Relaxed structures from a DFT study of Fe at the coincidence interface of Cu(111) with β-Si3N4(0001)

They can include metastable forms and reference structures, such as a clean host or a free molecule. Learned potentials proposed many of the starting structures, and made any amorphous part.

A slab (Cu59FeN32Si24, net moment 3.1 μB), relaxed in r2SCAN with the first 23 atoms held:
116
Lattice="7.5849 0 0 -3.7924 6.5687 0 0 0 37.65" pbc="T T F"
N 2.398 0.211 15.464
N 6.218 1.977 15.464
Si 0.215 2.674 15.516
N 0.006 4.386 15.549
N 2.779 4.402 15.464
Si -1.581 5.061 15.516
Si 1.384 5.423 15.516
Si 2.376 1.151 16.909
Si 5.415 1.488 16.909
N 1.024 2.183 16.947
N 3.798 2.197 16.91
Si 3.604 3.951 16.909
N -2.411 4.607 16.947
N 1.406 6.37 16.947
Cu 0.073 2.856 18.585
Cu -1.353 5.094 18.585
Cu 1.298 5.21 18.585
Cu 3.698 0.677 18.944
Cu 5.165 2.87 18.944
Cu 2.532 3.043 18.944
Cu 1.276 0.68 18.962
Cu 6.373 0.77 18.962
Cu 3.747 5.14 18.962
N 0.006 4.386 6.497
N 2.367 0.26 6.713
N 6.191 1.925 6.713
N 2.837 4.405 6.713
Si -0.025 2.71 6.967
Si 1.474 5.197 6.967
Si -1.43 5.251 6.967
Si 2.404 1.184 8.117
Si 5.373 1.495 8.116
Si 3.619 3.911 8.116
N 3.799 2.197 8.158
N 1.031 2.269 8.219
N -2.34 4.557 8.218
N 1.327 6.332 8.218
N 2.35 0.248 9.641
N 6.21 1.916 9.641
N 0.006 4.386 9.645
N 2.835 4.426 9.641
Si 0.184 2.659 9.695
Si -1.579 5.095 9.695
Si 1.413 5.404 9.695
Si 2.412 1.171 11.101
Si 5.38 1.509 11.101
N 1.013 2.193 11.132
N 3.798 2.197 11.111
Si 3.603 3.911 11.101
N -2.397 4.61 11.132
N 1.402 6.355 11.132
N 2.387 0.226 12.563
N 6.211 1.96 12.563
Si 0.203 2.672 12.588
N 0.006 4.386 12.589
N 2.797 4.404 12.563
Si -1.577 5.072 12.588
Si 1.392 5.414 12.588
Si 2.409 1.169 14.017
Si 5.383 1.508 14.017
N 1.011 2.185 14.038
N 3.798 2.197 14.043
Si 3.603 3.913 14.017
N -2.403 4.617 14.038
N 1.41 6.357 14.038
Cu 0.005 4.387 20.652
Cu -1.215 2.215 20.939
Cu 1.266 2.21 20.926
Cu -2.514 4.384 20.926
Cu 2.494 4.416 20.941
Cu -1.267 6.528 20.939
Cu 1.257 6.567 20.928
Cu 0.004 0.009 20.982
Cu 3.797 2.198 20.958
Cu 0 1.479 23.007
Cu 2.521 1.461 22.986
Cu 5.067 1.473 22.989
Cu -1.252 3.671 22.953
Cu 1.243 3.671 22.956
Cu 3.782 3.671 22.988
Cu -2.529 5.845 23.008
Cu -0.003 5.832 22.96
Cu 2.519 5.851 23.006
Cu 3.791 0.738 25.032
Cu -0.009 2.941 25.049
Cu 2.513 2.934 25.032
Cu 5.052 2.942 25.034
Cu -1.27 5.116 25.049
Cu 1.251 0.744 25.06
Cu 6.317 0.739 25.068
Cu 1.25 5.122 25.051
Cu 3.787 5.128 25.067
Cu -0.008 0.018 27.15
Cu 2.52 0.015 27.097
Cu 5.045 0.012 27.115
Cu 1.249 2.21 27.107
Cu 3.781 2.203 27.089
Cu 6.309 2.208 27.106
Cu -2.538 4.396 27.118
Cu -0.013 4.395 27.129
Cu 2.513 4.396 27.104
Cu 5.061 1.458 29.147
Cu 3.766 3.684 29.144
Cu -0.008 1.526 29.197
Fe 2.514 1.472 29.175
Cu -1.271 3.674 29.193
Cu 1.231 3.682 29.201
Cu -2.499 5.844 29.195
Cu -0.009 5.832 29.198
Cu 2.495 5.84 29.186
Cu 6.314 0.743 31.141
Cu 4.997 2.907 31.126
Cu 3.783 5.127 31.137
Cu 1.251 0.743 31.175
Cu 3.779 0.77 31.169
Cu 2.538 2.914 31.17

A slab (Cu59FeN32Si24, net moment 3.2 μB), relaxed in r2SCAN with the first 23 atoms held:
116
Lattice="7.5849 0 0 -3.7924 6.5687 0 0 0 37.65" pbc="T T F"
N 2.398 0.211 15.464
N 6.218 1.977 15.464
Si 0.215 2.674 15.516
N 0.006 4.386 15.549
N 2.779 4.402 15.464
Si -1.581 5.061 15.516
Si 1.384 5.423 15.516
Si 2.376 1.151 16.909
Si 5.415 1.488 16.909
N 1.024 2.183 16.947
N 3.798 2.197 16.91
Si 3.604 3.951 16.909
N -2.411 4.607 16.947
N 1.406 6.37 16.947
Cu 0.073 2.856 18.585
Cu -1.353 5.094 18.585
Cu 1.298 5.21 18.585
Cu 3.698 0.677 18.944
Cu 5.165 2.87 18.944
Cu 2.532 3.043 18.944
Cu 1.276 0.68 18.962
Cu 6.373 0.77 18.962
Cu 3.747 5.14 18.962
N 0.006 4.386 6.497
N 2.367 0.26 6.713
N 6.191 1.925 6.713
N 2.837 4.405 6.712
Si -0.025 2.71 6.967
Si 1.473 5.198 6.967
Si -1.43 5.251 6.967
Si 2.404 1.184 8.117
Si 5.373 1.495 8.116
Si 3.619 3.911 8.116
N 3.799 2.197 8.158
N 1.031 2.269 8.218
N -2.34 4.557 8.218
N 1.327 6.333 8.218
N 2.35 0.248 9.641
N 6.21 1.916 9.641
N 0.006 4.386 9.645
N 2.835 4.426 9.641
Si 0.184 2.659 9.695
Si -1.579 5.095 9.695
Si 1.413 5.404 9.695
Si 2.412 1.171 11.101
Si 5.381 1.509 11.101
N 1.014 2.193 11.132
N 3.799 2.197 11.111
Si 3.603 3.911 11.101
N -2.397 4.61 11.132
N 1.402 6.355 11.132
N 2.387 0.226 12.563
N 6.211 1.96 12.563
Si 0.203 2.672 12.588
N 0.006 4.386 12.589
N 2.797 4.405 12.563
Si -1.577 5.072 12.588
Si 1.392 5.414 12.588
Si 2.409 1.169 14.017
Si 5.383 1.508 14.017
N 1.011 2.185 14.038
N 3.798 2.197 14.043
Si 3.603 3.913 14.017
N -2.403 4.617 14.038
N 1.41 6.357 14.038
Cu 0.004 4.387 20.654
Cu -1.217 2.214 20.941
Cu 1.264 2.209 20.924
Cu -2.514 4.383 20.928
Cu 2.494 4.415 20.939
Cu -1.268 6.527 20.938
Cu 1.257 6.567 20.927
Cu 0.003 0.007 20.981
Cu 3.796 2.197 20.958
Cu -0.001 1.476 23.006
Cu 2.519 1.459 22.983
Cu 5.064 1.471 22.99
Cu -1.253 3.67 22.96
Cu 1.242 3.668 22.955
Cu 3.781 3.668 22.989
Cu -2.53 5.844 23.007
Cu -0.005 5.832 22.959
Cu 2.518 5.849 23.004
Cu 3.786 0.739 25.036
Cu -0.006 2.936 25.05
Cu 2.513 2.929 25.035
Cu 5.05 2.937 25.039
Cu 1.248 5.119 25.046
Cu 1.25 0.742 25.061
Cu 6.314 0.737 25.061
Cu -1.27 5.117 25.051
Cu 3.786 5.124 25.06
Cu 2.516 0.013 27.101
Cu 5.043 0.006 27.111
Cu 7.567 0.01 27.142
Cu 1.251 2.205 27.109
Cu 3.782 2.203 27.103
Cu 6.311 2.202 27.101
Cu -0.017 4.389 27.121
Cu 2.511 4.396 27.102
Cu 5.045 4.394 27.114
Cu 2.504 1.468 29.138
Cu 5.064 1.456 29.145
Cu 3.773 3.689 29.146
Cu -0.015 1.499 29.183
Cu -1.278 3.663 29.186
Cu 1.209 3.66 29.19
Cu -2.519 5.844 29.181
Cu -0.041 5.821 29.187
Fe 2.464 5.821 29.268
Cu 1.264 0.753 31.133
Cu 3.79 0.779 31.124
Cu 2.553 2.925 31.124
Cu 5.002 2.907 31.128
Cu 6.333 0.766 31.193
Cu 3.819 5.133 31.191

A slab (Cu60FeN32Si24, net moment 2 μB), relaxed in r2SCAN with the first 23 atoms held:
117
Lattice="7.5849 0 0 -3.7924 6.5687 0 0 0 37.65" pbc="T T F"
N 2.398 0.211 15.464
N 6.218 1.977 15.464
Si 0.215 2.674 15.516
N 0.006 4.386 15.549
N 2.779 4.402 15.464
Si -1.581 5.061 15.516
Si 1.384 5.423 15.516
Si 2.376 1.151 16.909
Si 5.415 1.488 16.909
N 1.024 2.183 16.947
N 3.798 2.197 16.91
Si 3.604 3.951 16.909
N -2.411 4.607 16.947
N 1.406 6.37 16.947
Cu 0.073 2.856 18.585
Cu -1.353 5.094 18.585
Cu 1.298 5.21 18.585
Cu 3.698 0.677 18.944
Cu 5.165 2.87 18.944
Cu 2.532 3.043 18.944
Cu 1.276 0.68 18.962
Cu 6.373 0.77 18.962
Cu 3.747 5.14 18.962
Fe 7.428 0.143 6.398
N 0.069 4.418 6.511
N 2.013 0.154 6.783
N 6.383 1.783 6.797
Si 0.226 2.663 6.772
N 3.031 4.743 6.769
Si 1.514 5.453 6.755
Si -1.359 5.165 7.05
N 3.788 2.193 8.024
Si 2.374 1.18 8.132
Si 5.377 1.503 8.146
Si 3.644 3.927 8.127
N 1.101 2.344 8.244
N 1.253 6.359 8.228
N -2.264 4.421 8.266
N 2.34 0.232 9.636
N 6.221 1.924 9.641
N 2.853 4.442 9.624
Si 0.201 2.676 9.678
N 0.021 4.393 9.683
Si -1.557 5.068 9.73
Si 1.412 5.412 9.671
Si 2.407 1.168 11.1
Si 5.389 1.504 11.101
N 1.011 2.19 11.129
N 3.8 2.193 11.071
Si 3.602 3.911 11.098
N -2.399 4.606 11.149
N 1.415 6.353 11.125
N 2.392 0.226 12.562
N 6.209 1.963 12.563
Si 0.204 2.672 12.586
N 0.007 4.386 12.594
N 2.795 4.397 12.559
Si -1.574 5.072 12.6
Si 1.393 5.414 12.583
Si 2.409 1.169 14.018
Si 5.384 1.506 14.018
N 1.01 2.183 14.036
N 3.799 2.196 14.034
Si 3.601 3.912 14.018
N -2.406 4.618 14.041
N 1.414 6.356 14.034
Cu 0.005 4.387 20.653
Cu -1.215 2.215 20.94
Cu 1.266 2.21 20.926
Cu -2.511 4.383 20.926
Cu 2.494 4.416 20.94
Cu -1.266 6.528 20.94
Cu 1.258 6.567 20.927
Cu 0.004 0.008 20.981
Cu 3.797 2.197 20.958
Cu 0.002 1.477 23.006
Cu 2.522 1.46 22.987
Cu 5.067 1.471 22.989
Cu -1.251 3.67 22.96
Cu 1.245 3.669 22.956
Cu 3.783 3.669 22.988
Cu -2.527 5.843 23.007
Cu -0.002 5.831 22.959
Cu 2.52 5.85 23.005
Cu 3.792 0.737 25.037
Cu -0.002 2.937 25.049
Cu 2.516 2.93 25.035
Cu 5.053 2.938 25.036
Cu 1.253 5.12 25.049
Cu 1.254 0.742 25.061
Cu 6.319 0.737 25.062
Cu -1.265 5.116 25.051
Cu 3.79 5.125 25.061
Cu 2.519 0.012 27.103
Cu 5.047 0.011 27.11
Cu 7.575 0.013 27.141
Cu -1.272 2.205 27.1
Cu 1.253 2.206 27.111
Cu 3.782 2.202 27.096
Cu -2.535 4.395 27.112
Cu -0.01 4.392 27.124
Cu 2.517 4.394 27.1
Cu 2.497 1.465 29.137
Cu 5.06 1.466 29.137
Cu 3.777 3.685 29.137
Cu -0.016 1.512 29.185
Cu -1.263 3.674 29.186
Cu 1.235 3.676 29.188
Cu -2.512 5.839 29.184
Cu -0.015 5.836 29.186
Cu 2.483 5.834 29.186
Cu 1.248 0.745 31.134
Cu 6.308 0.742 31.135
Cu 3.779 0.787 31.123
Cu 2.553 2.912 31.123
Cu 5.005 2.912 31.122
Cu 3.782 5.127 31.135

A slab (Cu59FeN32Si24, net moment 3.1 μB), relaxed in r2SCAN with the first 23 atoms held:
116
Lattice="7.5849 0 0 -3.7924 6.5687 0 0 0 37.65" pbc="T T F"
N 2.398 0.211 15.464
N 6.218 1.977 15.464
Si 0.215 2.674 15.516
N 0.006 4.386 15.549
N 2.779 4.402 15.464
Si -1.581 5.061 15.516
Si 1.384 5.423 15.516
Si 2.376 1.151 16.909
Si 5.415 1.488 16.909
N 1.024 2.183 16.947
N 3.798 2.197 16.91
Si 3.604 3.951 16.909
N -2.411 4.607 16.947
N 1.406 6.37 16.947
Cu 0.073 2.856 18.585
Cu -1.353 5.094 18.585
Cu 1.298 5.21 18.585
Cu 3.698 0.677 18.944
Cu 5.165 2.87 18.944
Cu 2.532 3.043 18.944
Cu 1.276 0.68 18.962
Cu 6.373 0.77 18.962
Cu 3.747 5.14 18.962
N 0.006 4.386 6.497
N 2.368 0.26 6.713
N 6.192 1.925 6.713
N 2.837 4.405 6.713
Si -0.025 2.71 6.967
Si 1.474 5.197 6.967
Si -1.43 5.251 6.967
Si 2.404 1.184 8.117
Si 5.373 1.495 8.116
Si 3.619 3.911 8.117
N 3.799 2.197 8.158
N 1.031 2.269 8.219
N -2.34 4.557 8.219
N 1.328 6.332 8.218
N 2.35 0.248 9.641
N 6.211 1.916 9.641
N 0.006 4.386 9.645
N 2.836 4.426 9.641
Si 0.185 2.659 9.695
Si -1.578 5.095 9.695
Si 1.413 5.404 9.695
Si 2.412 1.17 11.101
Si 5.381 1.509 11.101
N 1.014 2.193 11.132
N 3.799 2.197 11.112
Si 3.603 3.911 11.101
N -2.397 4.61 11.132
N 1.402 6.355 11.132
N 2.387 0.226 12.563
N 6.211 1.959 12.563
Si 0.203 2.672 12.588
N 0.006 4.386 12.589
N 2.797 4.404 12.563
Si -1.577 5.072 12.588
Si 1.392 5.414 12.588
Si 2.41 1.169 14.017
Si 5.383 1.508 14.017
N 1.011 2.185 14.038
N 3.798 2.196 14.043
Si 3.603 3.913 14.017
N -2.402 4.617 14.038
N 1.41 6.357 14.038
Cu 0.006 4.388 20.653
Cu -1.214 2.216 20.94
Cu 1.268 2.21 20.927
Cu -2.51 4.384 20.926
Cu 2.496 4.416 20.94
Cu -1.266 6.528 20.94
Cu 1.259 6.567 20.928
Cu 0.005 0.008 20.982
Cu 3.798 2.198 20.958
Cu 0.003 1.478 23.006
Cu 2.524 1.459 22.986
Cu 5.068 1.472 22.989
Cu -1.249 3.671 22.96
Cu 1.245 3.671 22.954
Cu 3.786 3.67 22.986
Cu -2.526 5.844 23.007
Cu -0.001 5.832 22.96
Cu 2.521 5.851 23.005
Cu 3.794 0.737 25.039
Cu -0.002 2.939 25.05
Cu 2.517 2.932 25.024
Cu 5.056 2.939 25.038
Cu 1.252 5.122 25.05
Cu 1.257 0.743 25.062
Cu 6.32 0.738 25.063
Cu -1.264 5.118 25.054
Cu 3.792 5.125 25.061
Cu -0.006 0.013 27.138
Cu 2.524 0.014 27.108
Cu 5.049 0.011 27.116
Cu -1.269 2.207 27.104
Cu 1.256 2.211 27.101
Cu 3.781 2.206 27.088
Cu -2.531 4.393 27.117
Cu -0.012 4.396 27.136
Cu 2.518 4.393 27.091
Cu 2.498 1.474 29.134
Cu 5.05 1.475 29.135
Cu 3.772 3.685 29.135
Cu -0.005 1.509 29.178
Cu -1.262 3.669 29.21
Cu 1.233 3.679 29.181
Cu -2.505 5.839 29.181
Cu -0.008 5.843 29.21
Cu 2.493 5.831 29.183
Cu 1.248 0.741 31.137
Cu 3.74 0.807 31.144
Cu 2.526 2.933 31.128
Cu 4.972 2.94 31.144
Cu 3.792 5.135 31.14
Fe 6.264 0.768 31.156

A slab (Cu59FeN32Si24, net moment 3.9 μB), relaxed in r2SCAN with the first 23 atoms held:
116
Lattice="7.5849 0 0 -3.7924 6.5687 0 0 0 37.65" pbc="T T F"
N 2.398 0.211 15.464
N 6.218 1.977 15.464
Si 0.215 2.674 15.516
N 0.006 4.386 15.549
N 2.779 4.402 15.464
Si -1.581 5.061 15.516
Si 1.384 5.423 15.516
Si 2.376 1.151 16.909
Si 5.415 1.488 16.909
N 1.024 2.183 16.947
N 3.798 2.197 16.91
Si 3.604 3.951 16.909
N -2.411 4.607 16.947
N 1.406 6.37 16.947
Cu 0.073 2.856 18.585
Cu -1.353 5.094 18.585
Cu 1.298 5.21 18.585
Cu 3.698 0.677 18.944
Cu 5.165 2.87 18.944
Cu 2.532 3.043 18.944
Cu 1.276 0.68 18.962
Cu 6.373 0.77 18.962
Cu 3.747 5.14 18.962
Fe 4.369 1.143 5.938
N -0.028 4.413 6.471
Si 1.516 5.529 6.633
N 2.518 0.342 6.679
N 6.103 1.983 6.736
N 2.783 4.459 6.683
Si -1.402 5.291 6.935
Si -0.086 2.802 6.978
Si 2.383 1.24 8.148
N 3.798 2.244 8.082
Si 3.569 3.999 8.062
Si 5.371 1.487 8.239
N 0.956 2.235 8.195
N -2.379 4.681 8.177
N 1.392 6.356 8.251
N 2.355 0.284 9.627
N -0.01 4.408 9.621
N 2.821 4.399 9.627
N 6.199 1.976 9.685
Si 0.179 2.696 9.709
Si -1.588 5.126 9.679
Si 1.42 5.408 9.662
Si 2.411 1.187 11.111
Si 5.376 1.502 11.135
N 1.011 2.205 11.128
N 3.802 2.202 11.094
Si 3.602 3.919 11.09
N -2.407 4.64 11.111
N 1.412 6.351 11.124
N 2.385 0.234 12.556
N 6.211 1.964 12.575
Si 0.201 2.68 12.596
N 0.001 4.391 12.573
N 2.797 4.399 12.555
Si -1.581 5.08 12.582
Si 1.395 5.414 12.584
Si 2.41 1.17 14.024
Si 5.382 1.506 14.03
N 1.012 2.188 14.033
N 3.799 2.197 14.032
Si 3.602 3.915 14.019
N -2.404 4.621 14.027
N 1.41 6.355 14.031
Cu 0.005 4.387 20.652
Cu -1.215 2.215 20.942
Cu 1.266 2.209 20.927
Cu -2.512 4.382 20.926
Cu 2.494 4.416 20.942
Cu -1.266 6.527 20.94
Cu 1.258 6.567 20.927
Cu 0.003 0.008 20.981
Cu 3.795 2.197 20.957
Cu 0 1.477 23.009
Cu 2.521 1.46 22.989
Cu 5.066 1.471 22.987
Cu -1.251 3.67 22.958
Cu 1.244 3.67 22.955
Cu 3.782 3.669 22.989
Cu -2.529 5.844 23.005
Cu -0.001 5.83 22.957
Cu 2.518 5.851 23.006
Cu 3.793 0.736 25.035
Cu 2.513 2.932 25.038
Cu 5.054 2.936 25.034
Cu -1.266 5.117 25.04
Cu 1.251 0.743 25.064
Cu 6.317 0.738 25.065
Cu -0.001 2.936 25.052
Cu 1.255 5.119 25.051
Cu 3.786 5.128 25.064
Cu 2.518 0.011 27.087
Cu 5.051 0.008 27.113
Cu -1.268 2.204 27.103
Cu 1.245 2.208 27.127
Cu 3.779 2.204 27.085
Cu -2.535 4.396 27.096
Cu -0.011 4.393 27.112
Cu 2.512 4.4 27.116
Cu 7.563 0.02 27.155
Cu 2.502 1.467 29.118
Cu 5.082 1.454 29.128
Cu 3.778 3.681 29.117
Cu -1.256 3.669 29.158
Cu 1.232 3.678 29.204
Cu -2.522 5.846 29.151
Cu -0.006 5.833 29.16
Cu -0.037 1.495 29.258
Cu 2.487 5.865 29.263
Cu 1.351 0.682 31.106
Cu 3.806 0.771 31.07
Cu 2.588 2.894 31.112
Cu 5.032 2.901 31.069
Cu 3.893 5.071 31.107

A slab (Cu59FeN32Si24, net moment 3.2 μB), relaxed in r2SCAN with the first 23 atoms held:
116
Lattice="7.5849 0 0 -3.7924 6.5687 0 0 0 37.65" pbc="T T F"
N 2.398 0.211 15.464
N 6.218 1.977 15.464
Si 0.215 2.674 15.516
N 0.006 4.386 15.549
N 2.779 4.402 15.464
Si -1.581 5.061 15.516
Si 1.384 5.423 15.516
Si 2.376 1.151 16.909
Si 5.415 1.488 16.909
N 1.024 2.183 16.947
N 3.798 2.197 16.91
Si 3.604 3.951 16.909
N -2.411 4.607 16.947
N 1.406 6.37 16.947
Cu 0.073 2.856 18.585
Cu -1.353 5.094 18.585
Cu 1.298 5.21 18.585
Cu 3.698 0.677 18.944
Cu 5.165 2.87 18.944
Cu 2.532 3.043 18.944
Cu 1.276 0.68 18.962
Cu 6.373 0.77 18.962
Cu 3.747 5.14 18.962
N 0.006 4.386 6.497
N 2.367 0.26 6.713
N 6.191 1.925 6.713
N 2.837 4.404 6.713
Si -0.025 2.709 6.967
Si 1.474 5.197 6.967
Si -1.43 5.251 6.967
Si 2.404 1.184 8.117
Si 5.373 1.495 8.117
Si 3.619 3.911 8.117
N 3.799 2.196 8.158
N 1.031 2.269 8.219
N -2.34 4.557 8.219
N 1.327 6.332 8.218
N 2.35 0.248 9.641
N 6.211 1.916 9.641
N 0.006 4.386 9.645
N 2.835 4.426 9.641
Si 0.185 2.659 9.695
Si -1.579 5.095 9.695
Si 1.413 5.404 9.695
Si 2.412 1.17 11.101
Si 5.381 1.509 11.101
N 1.014 2.193 11.132
N 3.799 2.197 11.111
Si 3.603 3.91 11.101
N -2.397 4.61 11.132
N 1.402 6.355 11.132
N 2.387 0.226 12.564
N 6.211 1.959 12.563
Si 0.203 2.672 12.588
N 0.006 4.386 12.589
N 2.797 4.404 12.563
Si -1.577 5.072 12.588
Si 1.392 5.414 12.588
Si 2.41 1.169 14.017
Si 5.383 1.508 14.017
N 1.011 2.185 14.038
N 3.798 2.196 14.043
Si 3.603 3.913 14.017
N -2.403 4.617 14.038
N 1.41 6.357 14.038
Cu 0.005 4.386 20.654
Cu -1.215 2.215 20.94
Cu 1.267 2.209 20.926
Cu -2.511 4.381 20.927
Cu 2.496 4.415 20.94
Cu -1.266 6.528 20.939
Cu 1.258 6.566 20.927
Cu 0.004 0.008 20.981
Cu 3.797 2.197 20.958
Cu 0.003 1.475 23.005
Cu 2.523 1.458 22.988
Cu 5.066 1.47 22.988
Cu -1.25 3.668 22.96
Cu 1.246 3.667 22.956
Cu 3.784 3.667 22.989
Cu -2.526 5.841 23.004
Cu -0.001 5.83 22.96
Cu 2.521 5.848 23.004
Cu 3.791 0.735 25.039
Cu -0.002 2.934 25.049
Cu 2.516 2.928 25.037
Cu 5.053 2.935 25.039
Cu 1.254 5.118 25.047
Cu 1.255 0.739 25.059
Cu 6.319 0.734 25.06
Cu -1.264 5.113 25.052
Cu 3.791 5.122 25.059
Cu 2.519 0.006 27.101
Cu 5.047 0.011 27.107
Cu 7.578 0.008 27.133
Cu 1.253 2.203 27.117
Cu 3.778 2.202 27.102
Cu 6.311 2.201 27.096
Cu -2.532 4.393 27.111
Cu 0.001 4.384 27.131
Cu 2.516 4.391 27.106
Cu 2.49 1.463 29.145
Cu 5.046 1.472 29.138
Cu 3.77 3.687 29.144
Cu -0.032 1.496 29.174
Cu -1.276 3.668 29.182
Cu -2.512 5.835 29.193
Cu -0.02 5.847 29.182
Cu 2.484 5.853 29.176
Fe 1.22 3.681 29.29
Cu 6.302 0.745 31.14
Cu 1.233 0.762 31.133
Cu 3.789 0.766 31.13
Cu 5.025 2.911 31.129
Cu 3.752 5.126 31.133
Cu 2.596 2.883 31.184

A slab (Cu59FeN32Si24, net moment 3.4 μB), relaxed in r2SCAN with the first 23 atoms held:
116
Lattice="7.5849 0 0 -3.7924 6.5687 0 0 0 37.65" pbc="T T F"
N 2.398 0.211 15.464
N 6.218 1.977 15.464
Si 0.215 2.674 15.516
N 0.006 4.386 15.549
N 2.779 4.402 15.464
Si -1.581 5.061 15.516
Si 1.384 5.423 15.516
Si 2.376 1.151 16.909
Si 5.415 1.488 16.909
N 1.024 2.183 16.947
N 3.798 2.197 16.91
Si 3.604 3.951 16.909
N -2.411 4.607 16.947
N 1.406 6.37 16.947
Cu 0.073 2.856 18.585
Cu -1.353 5.094 18.585
Cu 1.298 5.21 18.585
Cu 3.698 0.677 18.944
Cu 5.165 2.87 18.944
Cu 2.532 3.043 18.944
Cu 1.276 0.68 18.962
Cu 6.373 0.77 18.962
Cu 3.747 5.14 18.962
N 0.006 4.386 6.497
N 2.367 0.26 6.713
N 6.191 1.925 6.713
N 2.837 4.404 6.712
Si -0.025 2.71 6.967
Si 1.474 5.198 6.966
Si -1.43 5.251 6.967
Si 2.404 1.184 8.117
Si 5.373 1.495 8.116
Si 3.619 3.911 8.116
N 3.799 2.197 8.158
N 1.031 2.269 8.218
N -2.34 4.557 8.218
N 1.327 6.332 8.218
N 2.35 0.248 9.641
N 6.21 1.916 9.641
N 0.006 4.386 9.644
N 2.835 4.426 9.641
Si 0.184 2.659 9.695
Si -1.579 5.095 9.695
Si 1.413 5.404 9.695
Si 2.412 1.171 11.101
Si 5.38 1.509 11.101
N 1.014 2.193 11.132
N 3.798 2.197 11.111
Si 3.603 3.911 11.101
N -2.397 4.61 11.132
N 1.401 6.355 11.132
N 2.386 0.226 12.563
N 6.211 1.959 12.563
Si 0.203 2.672 12.588
N 0.006 4.386 12.589
N 2.797 4.405 12.563
Si -1.577 5.072 12.588
Si 1.392 5.414 12.588
Si 2.409 1.169 14.017
Si 5.383 1.508 14.017
N 1.011 2.185 14.038
N 3.798 2.196 14.043
Si 3.603 3.913 14.017
N -2.402 4.616 14.038
N 1.409 6.357 14.038
Cu 0.006 4.385 20.653
Cu -1.213 2.213 20.94
Cu 1.268 2.207 20.927
Cu -2.509 4.381 20.926
Cu 2.497 4.413 20.94
Cu -1.265 6.526 20.938
Cu 1.26 6.566 20.926
Cu 0.006 0.007 20.981
Cu 3.798 2.196 20.959
Cu 0.004 1.474 23.007
Cu 2.525 1.456 22.988
Cu 5.07 1.467 22.989
Cu -1.247 3.665 22.959
Cu 1.248 3.665 22.957
Cu 3.786 3.666 22.989
Cu -2.525 5.841 23.003
Cu 0.002 5.827 22.957
Cu 2.523 5.846 23.005
Cu 3.796 0.731 25.035
Cu 2.52 2.925 25.036
Cu 5.058 2.933 25.036
Cu -1.263 5.113 25.043
Cu 1.256 5.116 25.049
Cu 1.257 0.737 25.062
Cu 6.321 0.733 25.065
Cu 0.001 2.932 25.052
Cu 3.793 5.122 25.06
Cu 2.526 0.008 27.097
Cu 5.051 0.003 27.116
Cu 7.576 0.01 27.143
Cu -1.265 2.2 27.108
Cu 1.258 2.198 27.114
Cu 3.791 2.193 27.093
Cu -2.53 4.387 27.105
Cu -0.012 4.389 27.122
Cu 2.524 4.388 27.099
Cu 2.518 1.464 29.146
Cu 5.074 1.451 29.148
Cu 3.785 3.661 29.138
Cu -0.001 1.505 29.2
Cu -1.263 3.664 29.197
Cu 1.23 3.673 29.174
Cu -2.503 5.83 29.156
Cu -0.013 5.831 29.193
Cu 2.491 5.819 29.193
Cu 1.268 0.687 31.138
Cu 3.793 0.773 31.148
Cu 5.002 2.886 31.144
Cu 3.816 5.106 31.126
Cu 6.329 0.716 31.151
Fe 2.473 2.922 31.197
